Relaxed surfaces of Al5MnAg8K2F28 (P2)

Miller indices refer to the conventional cell with roughly a = 7.2 Å, b = 11.4 Å, c = 7.0 Å, beta = 91.0°. A slab's termination, or an adsorbate's site, needn't be the most stable one. Unless it was free, the lattice is the bulk crystal's, which may come from another functional.

A (010) slab (8 Ag, 5 Al, 28 F, 2 K and 1 Mn atoms, net moment 4 μB), relaxed in r2SCAN+rVV10 with the first 24 atoms held:
44
Lattice="6.9749 0 0 -0.3146 7.117 0 0 0 26.7672" pbc="T T F"
Ag 1.295 1.815 6.937
Ag 5.365 5.302 6.937
F 0 0 7.498
F 5.572 3.198 7.91
F 1.088 3.919 7.91
F 3.201 1.263 8.027
F 3.459 5.854 8.027
Ag 3.33 3.558 9.218
Al 0 0 9.337
Al 3.487 0 9.267
F 5.245 0.536 9.299
F 0.607 1.667 9.343
Mn -0.157 3.558 9.252
F 6.053 5.45 9.343
F 1.415 6.581 9.299
F 3.172 1.24 10.555
F 5.553 3.116 10.56
F 1.107 4.001 10.56
F 3.488 5.877 10.555
F 0 0 11.103
Ag 4.883 1.477 12.14
K 1.383 2.035 12.14
K 5.277 5.082 12.14
Ag 1.777 5.64 12.14
F 3.33 3.558 13.13
F 2.213 0.226 13.755
F 6.453 2.323 13.762
F 0.207 4.794 13.762
F 4.447 6.891 13.755
F 3.834 1.811 14.939
F 1.611 3.057 14.95
Al 3.33 3.558 14.904
F 5.049 4.06 14.95
F 2.826 5.306 14.939
Al 3.487 0 14.984
Al -0.157 3.558 15.023
Ag 0 0 15.116
F 2.263 0.241 16.282
F 6.585 2.302 16.278
F 0.076 4.815 16.278
F 4.397 6.876 16.282
F 3.33 3.558 16.735
Ag 4.658 1.793 17.363
Ag 2.003 5.324 17.363

A (010) slab (8 Ag, 5 Al, 28 F, 2 K and 1 Mn atoms, net moment 4 μB), relaxed in r2SCAN+rVV10 with the first 24 atoms held:
44
Lattice="6.9749 0 0 -0.3146 7.117 0 0 0 26.7672" pbc="T T F"
Ag 4.663 1.774 6.89
Ag 1.997 5.343 6.89
F 3.33 3.558 7.488
F 2.257 0.245 7.997
F 6.577 2.297 7.989
F 0.084 4.82 7.989
F 4.403 6.872 7.997
Ag 0 0 9.158
Al -0.157 3.558 9.24
Al 3.487 0 9.292
F 3.837 1.806 9.299
F 1.607 3.056 9.282
Al 3.33 3.558 9.309
F 5.054 4.061 9.282
F 2.823 5.311 9.299
F 2.222 0.23 10.537
F 6.447 2.327 10.513
F 0.213 4.789 10.513
F 4.438 6.887 10.537
F 3.33 3.558 11.061
Ag 4.883 1.477 12.127
K 1.383 2.035 12.127
K 5.277 5.082 12.127
Ag 1.777 5.64 12.127
F 0 0 13.058
F 3.183 1.247 13.715
F 3.477 5.87 13.715
F 5.551 3.118 13.754
F 1.109 3.999 13.754
Al 0 0 14.85
F 5.25 0.529 14.918
F 0.603 1.663 14.861
F 6.058 5.454 14.861
F 1.41 6.588 14.918
Al 3.487 0 14.988
Mn -0.157 3.558 15.05
Ag 3.33 3.558 15.042
F 3.213 1.258 16.232
F 3.447 5.859 16.232
F 5.572 3.204 16.39
F 1.089 3.913 16.39
F 0 0 16.702
Ag 1.29 1.787 17.299
Ag 5.371 5.33 17.299

A (010) slab with CO added as an adsorbate (8 Ag, 5 Al, 1 C, 28 F, 2 K, 1 Mn and 1 O atoms, net moment 4 μB), relaxed in r2SCAN+rVV10 with the first 24 atoms held:
46
Lattice="6.9749 0 0 -0.3146 7.117 0 0 0 26.7672" pbc="T T F"
Ag 1.295 1.815 6.937
Ag 5.365 5.302 6.937
F 0 0 7.498
F 5.572 3.198 7.91
F 1.088 3.919 7.91
F 3.201 1.263 8.027
F 3.459 5.854 8.027
Ag 3.33 3.558 9.218
Al 0 0 9.337
Al 3.487 0 9.267
F 5.245 0.536 9.299
F 0.607 1.667 9.343
Mn -0.157 3.558 9.252
F 6.053 5.45 9.343
F 1.415 6.581 9.299
F 3.172 1.24 10.555
F 5.553 3.116 10.56
F 1.107 4.001 10.56
F 3.488 5.877 10.555
F 0 0 11.103
Ag 4.883 1.477 12.14
K 1.383 2.035 12.14
K 5.277 5.082 12.14
Ag 1.777 5.64 12.14
F 3.325 3.43 13.143
F 0.309 4.448 13.562
F 4.419 6.877 13.689
F 2.223 0.212 13.787
F 6.543 2.051 13.948
F 5.117 4.004 14.796
Al 3.389 3.501 14.91
F 2.864 5.242 14.897
F 3.893 1.758 15.03
Al -0.112 3.478 15.004
Al 3.211 7.062 14.986
F 1.665 2.989 15.113
Ag -0.274 7.095 15.132
F 0.13 4.891 16.081
F 4.49 6.795 16.203
F 2.331 0.14 16.313
F 6.499 2.457 16.439
F 3.536 3.578 16.722
Ag 2 5.174 17.352
Ag 4.736 1.75 17.51
C 3.949 0.558 18.884
O 3.044 6.776 19.25

A (010) slab (8 Ag, 5 Al, 28 F, 2 K and 1 Mn atoms, net moment 4 μB), relaxed in HSE06+D4 with the first 24 atoms held:
44
Lattice="6.9749 0 0 -0.3146 7.117 0 0 0 26.7672" pbc="T T F"
Ag 1.295 1.815 6.937
Ag 5.365 5.302 6.937
F 0 0 7.498
F 5.572 3.198 7.91
F 1.088 3.919 7.91
F 3.201 1.263 8.027
F 3.459 5.854 8.027
Ag 3.33 3.558 9.218
Al 0 0 9.337
Al 3.487 0 9.267
F 5.245 0.536 9.299
F 0.607 1.667 9.343
Mn -0.157 3.558 9.252
F 6.053 5.45 9.343
F 1.415 6.581 9.299
F 3.172 1.24 10.555
F 5.553 3.116 10.56
F 1.107 4.001 10.56
F 3.488 5.877 10.555
F 0 0 11.103
Ag 4.883 1.477 12.14
K 1.383 2.035 12.14
K 5.277 5.082 12.14
Ag 1.777 5.64 12.14
F 3.33 3.558 13.174
F 2.223 0.223 13.788
F 6.468 2.329 13.791
F 0.192 4.788 13.791
F 4.437 6.894 13.788
Al 3.33 3.558 14.944
Al 3.487 0 15.021
F 3.826 1.81 14.982
F 1.612 3.067 14.985
F 5.049 4.05 14.985
F 2.834 5.307 14.982
Al -0.157 3.558 15.056
Ag 0 0 15.161
F 2.271 0.227 16.324
F 6.589 2.314 16.316
F 0.072 4.803 16.316
F 4.389 6.89 16.324
F 3.33 3.558 16.771
Ag 4.672 1.806 17.437
Ag 1.989 5.311 17.437

A (010) slab with CO added as an adsorbate (8 Ag, 5 Al, 1 C, 28 F, 2 K, 1 Mn and 1 O atoms, net moment 4 μB), relaxed in HSE06+D4 with the first 24 atoms held:
46
Lattice="6.9749 0 0 -0.3146 7.117 0 0 0 26.7672" pbc="T T F"
Ag 1.295 1.815 6.937
Ag 5.365 5.302 6.937
F 0 0 7.498
F 5.572 3.198 7.91
F 1.088 3.919 7.91
F 3.201 1.263 8.027
F 3.459 5.854 8.027
Ag 3.33 3.558 9.218
Al 0 0 9.337
Al 3.487 0 9.267
F 5.245 0.536 9.299
F 0.607 1.667 9.343
Mn -0.157 3.558 9.252
F 6.053 5.45 9.343
F 1.415 6.581 9.299
F 3.172 1.24 10.555
F 5.553 3.116 10.56
F 1.107 4.001 10.56
F 3.488 5.877 10.555
F 0 0 11.103
Ag 4.883 1.477 12.14
K 1.383 2.035 12.14
K 5.277 5.082 12.14
Ag 1.777 5.64 12.14
F 3.351 3.656 13.194
F 2.268 0.235 13.717
F 6.399 2.561 13.657
F 4.455 6.917 13.845
F 0.112 4.992 13.928
F 1.563 3.123 14.871
Al 3.454 0.042 15.034
F 3.78 1.858 14.968
Al 3.288 3.606 14.964
Al 6.789 3.618 15.045
F 5.016 4.088 15.129
F 2.81 5.349 15.059
Ag 6.931 0.013 15.177
F 2.159 0.261 16.242
F 6.573 2.263 16.193
F 0.14 4.714 16.44
F 4.313 6.993 16.388
F 3.174 3.543 16.774
Ag 4.689 1.95 17.428
Ag 1.865 5.37 17.594
C 2.796 6.19 19.168
O 3.478 6.814 19.809
